Relaxed structures: amorphous Al0.7Si0.3O1N0.43 on 4H-SiC

The learned potential PET-MAD made the insulator by melting and quenching. DFT then relaxed each cell, the stacks only partly.

A periodic stack with two interfaces, and hydrogen caps where the channel is cut (Al35C120H24N25O57Si135), relaxed in r2SCAN:
396
Lattice="9.2284 5.328 0 -9.2284 5.328 0 0 0 45.73" pbc="T T T"
Si 1.571 2.696 0.018
Si -3.098 5.309 -0.001
Si 6.232 5.386 0.03
Si 1.534 7.988 0.042
Si -1.519 2.711 0.124
Si 3.107 5.377 0.11
C -3.065 7.13 0.487
C -3.085 1.825 0.648
C 3.1 1.799 0.618
C -7.666 4.455 0.581
C -4.609 4.454 0.637
C 1.535 4.484 0.575
C 4.659 4.488 0.612
C 7.74 4.476 0.637
C 0.002 7.121 0.638
C 0.036 1.819 0.665
C -1.551 4.479 0.654
C 3.097 7.135 0.662
Si -3.086 1.785 2.526
Si 0.011 1.779 2.532
Si -7.691 4.444 2.497
Si -4.614 4.439 2.52
Si -1.543 4.449 2.533
Si 1.532 4.446 2.507
Si 4.627 4.446 2.515
Si -6.147 7.104 2.504
Si -3.076 7.107 2.468
Si -0.002 7.106 2.514
Si 3.085 7.11 2.539
Si -1.523 9.773 2.511
C -1.538 0.888 3.142
C 1.538 0.888 3.142
C -6.152 3.552 3.142
C -3.076 3.552 3.142
C 0 3.552 3.142
C 3.076 3.552 3.142
C 6.152 3.552 3.142
C -4.614 6.216 3.142
C -1.538 6.216 3.142
C 1.538 6.216 3.142
C 4.614 6.216 3.142
C 0 8.88 3.142
Si -1.538 0.888 5.036
Si 1.538 0.888 5.036
Si -6.152 3.552 5.036
Si -3.076 3.552 5.036
Si 0 3.552 5.036
Si 3.076 3.552 5.036
Si 6.152 3.552 5.036
Si -4.614 6.216 5.036
Si -1.538 6.216 5.036
Si 1.538 6.216 5.036
Si 4.614 6.216 5.036
Si 0 8.88 5.036
C -3.076 1.776 5.666
C 0 1.776 5.666
C 3.076 1.776 5.666
C -7.69 4.44 5.666
C -4.614 4.44 5.666
C -1.538 4.44 5.666
C 1.538 4.44 5.666
C 4.614 4.44 5.666
C 7.69 4.44 5.666
C -3.076 7.104 5.666
C 0 7.104 5.666
C 3.076 7.104 5.666
Si -3.076 1.776 7.554
Si 0 1.776 7.554
Si 3.076 1.776 7.554
Si -7.69 4.44 7.554
Si -4.614 4.44 7.554
Si -1.538 4.44 7.554
Si 1.538 4.44 7.554
Si 4.614 4.44 7.554
Si 7.69 4.44 7.554
Si -3.076 7.104 7.554
Si 0 7.104 7.554
Si 3.076 7.104 7.554
C 0 0 8.178
C -4.614 2.664 8.178
C -1.538 2.664 8.178
C 1.538 2.664 8.178
C 4.614 2.664 8.178
C -6.152 5.328 8.178
C -3.076 5.328 8.178
C 0 5.328 8.178
C 3.076 5.328 8.178
C 6.152 5.328 8.178
C -1.538 7.992 8.178
C 1.538 7.992 8.178
Si 0 0 10.071
Si -4.614 2.664 10.071
Si -1.538 2.664 10.071
Si 1.538 2.664 10.071
Si 4.614 2.664 10.071
Si -6.152 5.328 10.071
Si -3.076 5.328 10.071
Si 0 5.328 10.071
Si 3.076 5.328 10.071
Si 6.152 5.328 10.071
Si -1.538 7.992 10.071
Si 1.538 7.992 10.071
C -3.076 1.776 10.702
C 0 1.776 10.702
C 3.076 1.776 10.702
C -7.69 4.44 10.702
C -4.614 4.44 10.702
C -1.538 4.44 10.702
C 1.538 4.44 10.702
C 4.614 4.44 10.702
C 7.69 4.44 10.702
C -3.076 7.104 10.702
C 0 7.104 10.702
C 3.076 7.104 10.702
H -3.076 1.776 11.772
H 0 1.776 11.772
H 3.076 1.776 11.772
H -7.69 4.44 11.772
H -4.614 4.44 11.772
H -1.538 4.44 11.772
H 1.538 4.44 11.772
H 4.614 4.44 11.772
H 7.69 4.44 11.772
H -3.076 7.104 11.772
H 0 7.104 11.772
H 3.076 7.104 11.772
H -3.076 1.776 15.632
H 0 1.776 15.632
H 3.076 1.776 15.632
H -7.69 4.44 15.632
H -4.614 4.44 15.632
H -1.538 4.44 15.632
H 1.538 4.44 15.632
H 4.614 4.44 15.632
H 7.69 4.44 15.632
H -3.076 7.104 15.632
H 0 7.104 15.632
H 3.076 7.104 15.632
C -3.076 1.776 16.702
C 0 1.776 16.702
C 3.076 1.776 16.702
C -7.69 4.44 16.702
C -4.614 4.44 16.702
C -1.538 4.44 16.702
C 1.538 4.44 16.702
C 4.614 4.44 16.702
C 7.69 4.44 16.702
C -3.076 7.104 16.702
C 0 7.104 16.702
C 3.076 7.104 16.702
Si 0 0 17.333
Si -4.614 2.664 17.333
Si -1.538 2.664 17.333
Si 1.538 2.664 17.333
Si 4.614 2.664 17.333
Si -6.152 5.328 17.333
Si -3.076 5.328 17.333
Si 0 5.328 17.333
Si 3.076 5.328 17.333
Si 6.152 5.328 17.333
Si -1.538 7.992 17.333
Si 1.538 7.992 17.333
C 0 0 19.227
C -4.614 2.664 19.227
C -1.538 2.664 19.227
C 1.538 2.664 19.227
C 4.614 2.664 19.227
C -6.152 5.328 19.227
C -3.076 5.328 19.227
C 0 5.328 19.227
C 3.076 5.328 19.227
C 6.152 5.328 19.227
C -1.538 7.992 19.227
C 1.538 7.992 19.227
Si -3.076 1.776 19.85
Si 0 1.776 19.85
Si 3.076 1.776 19.85
Si -7.69 4.44 19.85
Si -4.614 4.44 19.85
Si -1.538 4.44 19.85
Si 1.538 4.44 19.85
Si 4.614 4.44 19.85
Si 7.69 4.44 19.85
Si -3.076 7.104 19.85
Si 0 7.104 19.85
Si 3.076 7.104 19.85
C -3.076 1.776 21.738
C 0 1.776 21.738
C 3.076 1.776 21.738
C -7.69 4.44 21.738
C -4.614 4.44 21.738
C -1.538 4.44 21.738
C 1.538 4.44 21.738
C 4.614 4.44 21.738
C 7.69 4.44 21.738
C -3.076 7.104 21.738
C 0 7.104 21.738
C 3.076 7.104 21.738
Si -1.538 0.888 22.369
Si 1.538 0.888 22.369
Si -6.152 3.552 22.369
Si -3.076 3.552 22.369
Si 0 3.552 22.369
Si 3.076 3.552 22.369
Si 6.152 3.552 22.369
Si -4.614 6.216 22.369
Si -1.538 6.216 22.369
Si 1.538 6.216 22.369
Si 4.614 6.216 22.369
Si 0 8.88 22.369
C -1.538 0.888 24.262
C 1.538 0.888 24.262
C -6.152 3.552 24.262
C -3.076 3.552 24.262
C 0 3.552 24.262
C 3.076 3.552 24.262
C 6.152 3.552 24.262
C -4.614 6.216 24.262
C -1.538 6.216 24.262
C 1.538 6.216 24.262
C 4.614 6.216 24.262
C 0 8.88 24.262
Si -0.009 1.769 24.924
Si -4.617 4.435 24.865
Si -1.526 4.428 24.902
Si 1.532 4.432 24.86
Si 4.618 4.426 24.888
Si 7.682 4.44 24.92
Si -6.151 7.096 24.881
Si -3.078 7.108 24.856
Si 0.007 7.097 24.926
Si 3.075 7.094 24.902
Si 6.153 7.093 24.914
Si 1.515 9.763 24.91
C -4.634 4.416 26.729
C 1.525 4.393 26.71
C -3.076 7.095 26.703
C -0.023 1.746 26.84
C -1.517 4.401 26.789
C 4.595 4.372 26.767
C 7.645 4.419 26.818
C -6.159 7.053 26.774
C 3.069 7.052 26.814
C 6.135 7.059 26.805
C 1.467 9.741 26.804
C 0.017 7.067 26.87
Si 3.057 5.234 27.327
Si -6.21 5.266 27.332
Si -3.061 5.326 27.285
Si 4.609 7.966 27.347
Si 1.536 2.622 27.351
Si 0.038 5.26 27.446
Si -4.613 7.916 27.397
Si -1.547 7.966 27.374
Si -1.572 2.626 27.512
Si 6.066 5.277 27.513
Si 9.142 5.309 27.527
Si 1.556 7.983 27.502
O 1.663 2.718 28.997
O -4.629 2.879 29.014
O 3 4.868 28.962
O -6.298 5.194 28.986
N -3.026 5.439 28.975
O -1.698 7.852 29.021
O 0.349 5.067 29.09
O 8.858 5.363 29.149
O 1.792 8.093 29.099
N -1.806 2.639 29.2
N 5.849 5.177 29.222
N -4.501 7.762 29.204
Si -2.918 6.978 29.638
Al -3.235 3.795 29.729
Si 1.499 4.136 29.834
Al 4.428 4.272 29.989
Al 3.162 8.739 30.003
Al 7.381 5.51 30.107
Al -5.488 6.309 30.076
O -4.799 4.744 30.823
Al -1.169 2.895 30.862
O 2.485 4.636 31.146
N 0.532 3.298 31.27
O -2.431 3.991 31.359
N -2.924 6.878 31.363
O 3.216 7.648 31.402
O -1.729 9.425 31.424
O -6.147 6.98 31.457
O -1.937 1.415 31.664
O 4.896 3.915 31.751
Al -3.508 5.194 31.992
Si -2.933 8.413 32.065
Al 1.562 1.786 32.163
O -8.437 5.588 32.344
Si 1.405 4.297 32.391
Al -0.408 9.763 32.617
O 0.842 5.765 32.8
Si 3.751 7.439 32.883
O -4.554 3.536 33.13
Si 6.623 6.567 33.196
N 4.919 6.135 33.292
N 1.931 3.144 33.521
N -0.451 8.177 33.626
Al 4.527 4.261 33.655
O 7.676 5.386 33.741
O -2.866 5.271 33.764
N -3.102 8.392 33.807
Si 0.829 7.043 33.851
N 2.487 7.487 34.093
Si -3.503 3.818 34.359
Al -1.931 6.803 34.353
N -2.512 2.438 34.471
Al -1.786 9.362 34.869
O -0.152 6.21 35.028
Al 2.127 2.877 35.318
N 3.803 3.892 35.467
O -4.455 3.95 35.661
Al 3.305 8.192 35.656
Al 5.95 6.72 35.882
O -2.806 6.877 35.941
O 6.389 4.989 36.013
O 0.471 3.275 36.09
Al -4.49 7.681 36.088
Al 0.191 5.049 36.266
O 4.216 6.747 36.32
O -6.223 6.911 36.294
O -0.704 9.185 36.281
Al 3.522 5.156 36.806
N 2.024 8.55 36.812
O -1.481 4.774 36.955
O -2.142 1.665 37.226
Al -1.007 2.996 37.222
Si 0.655 9.383 37.226
Al 7.618 5.169 37.392
N 1.651 5.391 37.367
Al -2.807 5.961 37.593
N 0.292 0.283 37.743
O -4.23 7.153 37.783
Al 1.707 7.192 37.992
Al -5.912 6.608 38.119
O 4.275 4.962 38.41
O 0.304 8.261 38.552
O -2.152 9.293 38.729
N -0.362 3.121 38.915
Al 1.266 4.113 38.853
O -5.556 5.128 38.989
Al 0.44 1.439 39.173
N 2.207 2.426 39.181
O -4.21 2.853 39.394
N -2.809 5.312 39.419
Al 5.391 3.989 39.522
Al 4.412 6.56 39.541
O 2.63 6.939 39.459
Si -4.359 4.379 39.822
Al -0.664 9.031 39.869
Al -1.158 4.397 40.047
O 0.533 5.327 40.019
O 8.655 5.573 40.159
N 5.613 5.59 40.455
N -4.49 7.817 40.481
Si 3.045 2.486 40.752
Al 1.424 6.692 40.763
Si 7.151 5.574 41.002
Al -3.478 6.389 40.978
O 0.157 7.899 41.147
O -1.82 9.298 41.412
N -4.414 4.792 41.549
O 2.238 1.337 41.61
O 2.736 3.873 41.602
O -1.331 4 41.68
O 2.68 6.819 41.953
O -1.696 1.378 42.053
O -2.112 6.561 42.102
Al -1.161 8.008 42.407
Al -1.645 5.012 42.977
Si -4.745 4.467 43.188
Al -7.455 6.306 43.237
Al 3.076 3.791 43.285
Si 2.988 7.12 43.46
Si -1.403 1.136 43.581
N 4.329 8.123 43.91
N 0.104 0.385 43.956
O 4.436 2.999 44.044
O -3.223 4.97 44.029
N -6.015 5.356 43.962
O 1.771 2.71 44.062
O -0.331 5.373 44.082
O 3.122 5.495 44.111
O 1.645 7.745 44.147
O -1.271 8.201 44.092
O -1.5 2.649 44.218
O 6.548 5.583 44.158
Si 4.608 2.729 45.643
Si 0.055 0.055 45.681
Si -4.62 2.705 45.689
Si -6.111 5.343 45.687
Si -0.054 5.374 45.682
Si -1.478 8.056 45.673

A periodic stack with two interfaces, and hydrogen caps where the channel is cut (Al35C120H24N25O57Si135), relaxed in r2SCAN:
396
Lattice="9.2284 5.328 0 -9.2284 5.328 0 0 0 44.9967" pbc="T T T"
Si -4.564 2.648 0.04
Si -9.196 5.335 0.006
Si 3.115 5.346 -0.002
Si 0.021 5.362 0.008
Si -1.451 2.687 0.108
Si 6.204 5.348 0.062
Si -1.522 8.022 0.074
Si 1.515 7.984 0.063
C -7.669 4.437 0.602
C -4.569 4.428 0.592
C 1.575 4.45 0.577
C 4.647 4.463 0.618
C -6.104 7.064 0.599
C -3.059 7.104 0.558
C 3.09 7.116 0.605
C -3.026 1.786 0.666
C 0.064 1.764 0.656
C -1.511 4.47 0.65
C -0.003 7.112 0.692
C -1.509 9.781 0.659
Si -3.068 1.779 2.538
Si 0.019 1.772 2.523
Si -7.686 4.444 2.505
Si -4.602 4.442 2.491
Si 1.544 4.439 2.492
Si 4.618 4.443 2.512
Si 7.696 4.443 2.537
Si -1.536 4.451 2.517
Si -6.144 7.091 2.485
Si -3.077 7.096 2.485
Si -0.005 7.101 2.548
Si 3.077 7.104 2.517
C -1.538 0.888 3.142
C 1.538 0.888 3.142
C -6.152 3.552 3.142
C -3.076 3.552 3.142
C 0 3.552 3.142
C 3.076 3.552 3.142
C 6.152 3.552 3.142
C -4.614 6.216 3.142
C -1.538 6.216 3.142
C 1.538 6.216 3.142
C 4.614 6.216 3.142
C 0 8.88 3.142
Si -1.538 0.888 5.036
Si 1.538 0.888 5.036
Si -6.152 3.552 5.036
Si -3.076 3.552 5.036
Si 0 3.552 5.036
Si 3.076 3.552 5.036
Si 6.152 3.552 5.036
Si -4.614 6.216 5.036
Si -1.538 6.216 5.036
Si 1.538 6.216 5.036
Si 4.614 6.216 5.036
Si 0 8.88 5.036
C -3.076 1.776 5.666
C 0 1.776 5.666
C 3.076 1.776 5.666
C -7.69 4.44 5.666
C -4.614 4.44 5.666
C -1.538 4.44 5.666
C 1.538 4.44 5.666
C 4.614 4.44 5.666
C 7.69 4.44 5.666
C -3.076 7.104 5.666
C 0 7.104 5.666
C 3.076 7.104 5.666
Si -3.076 1.776 7.554
Si 0 1.776 7.554
Si 3.076 1.776 7.554
Si -7.69 4.44 7.554
Si -4.614 4.44 7.554
Si -1.538 4.44 7.554
Si 1.538 4.44 7.554
Si 4.614 4.44 7.554
Si 7.69 4.44 7.554
Si -3.076 7.104 7.554
Si 0 7.104 7.554
Si 3.076 7.104 7.554
C 0 0 8.178
C -4.614 2.664 8.178
C -1.538 2.664 8.178
C 1.538 2.664 8.178
C 4.614 2.664 8.178
C -6.152 5.328 8.178
C -3.076 5.328 8.178
C 0 5.328 8.178
C 3.076 5.328 8.178
C 6.152 5.328 8.178
C -1.538 7.992 8.178
C 1.538 7.992 8.178
Si 0 0 10.071
Si -4.614 2.664 10.071
Si -1.538 2.664 10.071
Si 1.538 2.664 10.071
Si 4.614 2.664 10.071
Si -6.152 5.328 10.071
Si -3.076 5.328 10.071
Si 0 5.328 10.071
Si 3.076 5.328 10.071
Si 6.152 5.328 10.071
Si -1.538 7.992 10.071
Si 1.538 7.992 10.071
C -3.076 1.776 10.702
C 0 1.776 10.702
C 3.076 1.776 10.702
C -7.69 4.44 10.702
C -4.614 4.44 10.702
C -1.538 4.44 10.702
C 1.538 4.44 10.702
C 4.614 4.44 10.702
C 7.69 4.44 10.702
C -3.076 7.104 10.702
C 0 7.104 10.702
C 3.076 7.104 10.702
H -3.076 1.776 11.772
H 0 1.776 11.772
H 3.076 1.776 11.772
H -7.69 4.44 11.772
H -4.614 4.44 11.772
H -1.538 4.44 11.772
H 1.538 4.44 11.772
H 4.614 4.44 11.772
H 7.69 4.44 11.772
H -3.076 7.104 11.772
H 0 7.104 11.772
H 3.076 7.104 11.772
H -3.076 1.776 15.632
H 0 1.776 15.632
H 3.076 1.776 15.632
H -7.69 4.44 15.632
H -4.614 4.44 15.632
H -1.538 4.44 15.632
H 1.538 4.44 15.632
H 4.614 4.44 15.632
H 7.69 4.44 15.632
H -3.076 7.104 15.632
H 0 7.104 15.632
H 3.076 7.104 15.632
C -3.076 1.776 16.702
C 0 1.776 16.702
C 3.076 1.776 16.702
C -7.69 4.44 16.702
C -4.614 4.44 16.702
C -1.538 4.44 16.702
C 1.538 4.44 16.702
C 4.614 4.44 16.702
C 7.69 4.44 16.702
C -3.076 7.104 16.702
C 0 7.104 16.702
C 3.076 7.104 16.702
Si 0 0 17.333
Si -4.614 2.664 17.333
Si -1.538 2.664 17.333
Si 1.538 2.664 17.333
Si 4.614 2.664 17.333
Si -6.152 5.328 17.333
Si -3.076 5.328 17.333
Si 0 5.328 17.333
Si 3.076 5.328 17.333
Si 6.152 5.328 17.333
Si -1.538 7.992 17.333
Si 1.538 7.992 17.333
C 0 0 19.227
C -4.614 2.664 19.227
C -1.538 2.664 19.227
C 1.538 2.664 19.227
C 4.614 2.664 19.227
C -6.152 5.328 19.227
C -3.076 5.328 19.227
C 0 5.328 19.227
C 3.076 5.328 19.227
C 6.152 5.328 19.227
C -1.538 7.992 19.227
C 1.538 7.992 19.227
Si -3.076 1.776 19.85
Si 0 1.776 19.85
Si 3.076 1.776 19.85
Si -7.69 4.44 19.85
Si -4.614 4.44 19.85
Si -1.538 4.44 19.85
Si 1.538 4.44 19.85
Si 4.614 4.44 19.85
Si 7.69 4.44 19.85
Si -3.076 7.104 19.85
Si 0 7.104 19.85
Si 3.076 7.104 19.85
C -3.076 1.776 21.738
C 0 1.776 21.738
C 3.076 1.776 21.738
C -7.69 4.44 21.738
C -4.614 4.44 21.738
C -1.538 4.44 21.738
C 1.538 4.44 21.738
C 4.614 4.44 21.738
C 7.69 4.44 21.738
C -3.076 7.104 21.738
C 0 7.104 21.738
C 3.076 7.104 21.738
Si -1.538 0.888 22.368
Si 1.538 0.888 22.368
Si -6.152 3.552 22.368
Si -3.076 3.552 22.368
Si 0 3.552 22.368
Si 3.076 3.552 22.368
Si 6.152 3.552 22.368
Si -4.614 6.216 22.368
Si -1.538 6.216 22.368
Si 1.538 6.216 22.368
Si 4.614 6.216 22.368
Si 0 8.88 22.368
C -1.538 0.888 24.262
C 1.538 0.888 24.262
C -6.152 3.552 24.262
C -3.076 3.552 24.262
C 0 3.552 24.262
C 3.076 3.552 24.262
C 6.152 3.552 24.262
C -4.614 6.216 24.262
C -1.538 6.216 24.262
C 1.538 6.216 24.262
C 4.614 6.216 24.262
C 0 8.88 24.262
Si 1.535 4.441 24.845
Si -0.015 1.766 24.92
Si 3.066 1.776 24.872
Si -4.616 4.441 24.9
Si -1.544 4.438 24.899
Si 4.611 4.438 24.909
Si 7.687 4.442 24.908
Si -3.086 7.113 24.903
Si -0.01 7.103 24.871
Si 3.085 7.101 24.875
Si 6.152 7.094 24.907
Si 1.529 9.763 24.877
C 3.011 1.773 26.747
C 1.508 4.449 26.703
C -0.033 7.095 26.744
C -4.638 4.447 26.798
C -1.567 4.435 26.805
C 4.569 4.424 26.835
C 7.67 4.434 26.785
C -3.124 7.131 26.792
C 3.083 7.096 26.762
C 6.118 7.067 26.787
C 1.507 9.746 26.757
C -0.056 1.755 26.87
Si 1.479 2.687 27.345
Si -6.204 5.329 27.34
Si -0.026 5.336 27.304
Si 3.03 5.33 27.322
Si 1.525 7.961 27.331
Si 4.532 2.632 27.427
Si -4.605 2.662 27.413
Si -3.105 5.371 27.429
Si -1.567 7.99 27.433
Si -1.645 2.648 27.485
Si 6.134 5.284 27.511
Si -0.026 10.595 27.456
O 4.16 2.562 29.047
O -4.465 2.653 29.043
O 1.386 2.982 28.996
O 0.185 5.309 29.037
O -6.42 5.35 28.978
O -3.117 5.519 29.01
N 1.596 7.819 29.031
O -1.471 8.001 29.035
O 2.759 5.296 29.07
O 0.069 10.313 29.133
N -1.748 2.788 29.216
N 6.253 5.11 29.176
Si 1.475 6.296 29.699
Al -0.194 3.55 29.793
Al 3.046 3.592 29.92
Al 1.57 9.414 29.936
Al -1.389 9.419 30.056
Si -3.237 2.638 30.16
Al -5.857 6.203 30.478
Al -2.796 5.74 30.697
Si 5.628 5.135 30.755
O 2.447 2.306 31.107
O -3.385 3.998 31.097
O 4.122 4.364 31.158
O -1.303 6.242 31.282
O 1.397 6.285 31.271
N 5.543 6.755 31.312
O 0.2 8.971 31.327
O -0.002 3.203 31.434
N -6.58 4.668 31.353
O 6.775 4.24 31.457
N -4.339 6.34 31.504
Al -0.043 7.085 32.032
Si 1.251 2.663 32.243
Al -4.86 4.407 32.165
Al -8.025 4.742 32.461
Al 3.558 4.293 32.928
O 0.929 1.213 32.993
O 1.897 3.83 33.108
Si -4.308 6.772 33.137
Si 5.242 6.912 33.069
N -4.681 3.117 33.507
O 4.228 5.721 33.489
O -5.284 5.538 33.717
O 0.129 7.319 33.746
O 4.196 2.815 33.801
O -2.87 6.739 33.767
N -2.586 1.587 33.991
O -1.248 9.569 34.184
N 1.451 9.615 34.246
Al -5.909 4.003 34.577
O -1.852 4.54 34.55
Si 0.006 8.666 34.604
Al 1.124 0.767 34.821
Al -2.91 3.156 34.828
Al 7.352 5.636 35.019
Al -2.859 5.973 35.338
Si 3.851 2.505 35.544
N 2.436 1.644 35.678
O -3.935 4.475 35.939
Al -0.901 4.271 36.007
N -0.256 0.771 36.078
O -4.029 7.139 36.084
O 3.684 3.997 36.206
O 0.718 3.773 36.321
O -0.163 8.466 36.268
O 3.13 8.729 36.288
O -1.95 2.902 36.444
O 6.263 5.588 36.507
O -1.466 5.965 36.518
Al 1.266 2.159 37.005
Al 2.036 4.829 37.123
Si -4.886 4.098 37.201
Si -0.444 7.06 37.243
N 1.023 6.336 37.328
Al -1.734 1.371 37.378
Al 4.846 4.936 37.38
O 3.413 5.98 37.527
Al 0.239 10.024 37.541
Al 2.426 7.493 37.576
O -5.246 5.405 38.102
O 1.204 0.824 38.157
O -4.653 2.918 38.263
O 2.006 3.423 38.333
O 8.034 5.189 38.414
O -1.172 7.739 38.473
N 1.628 8.92 38.548
O 4.904 3.239 38.573
Al -4.485 6.821 38.981
N -2.083 2.206 39.106
O 5.343 5.487 39.125
Al -6.884 5.312 39.166
Al -3.809 2.68 39.781
Al 7.095 5.654 39.806
O -6.121 6.871 39.808
Si 2.222 2.959 39.902
Si 5.018 4.101 40.022
N -3.172 6.557 40.148
Al -1.799 7.729 40.1
Si -0.98 2.654 40.345
Al 1.295 8.414 40.306
N 0.709 2.646 40.622
N 3.438 3.943 40.776
N 6.609 4.032 40.785
O -4.547 4.111 40.798
O -7.371 4.761 40.841
N -1.732 4.004 41.11
N -0.194 7.712 41.101
O 5.257 6.853 41.205
Al -3.217 5.201 41.272
O 2.718 7.756 41.31
N -1.287 1.09 41.358
Al -6.029 4.163 41.805
Al 3.773 6.693 42.204
Al 7.662 4.609 42.314
Al 0.304 1.729 42.36
Al -2.707 1.777 42.5
Al 3.144 3.524 42.568
Si -1.409 4.386 42.744
Si -0.064 7.207 42.684
N 1.673 2.612 43.24
N -2.895 5.164 43.154
O -0.071 0.051 43.334
O -6.05 4.98 43.319
O 3.207 5.331 43.274
N -0.178 5.551 43.251
N -1.329 2.766 43.393
O 4.552 2.844 43.354
O 6.408 5.463 43.392
O 4.758 7.691 43.394
O 1.29 7.808 43.436
O -1.317 8.196 43.386
Si 1.602 2.635 44.93
Si -6.105 5.271 44.916
Si -3.051 5.318 44.858
Si 4.631 2.673 44.955
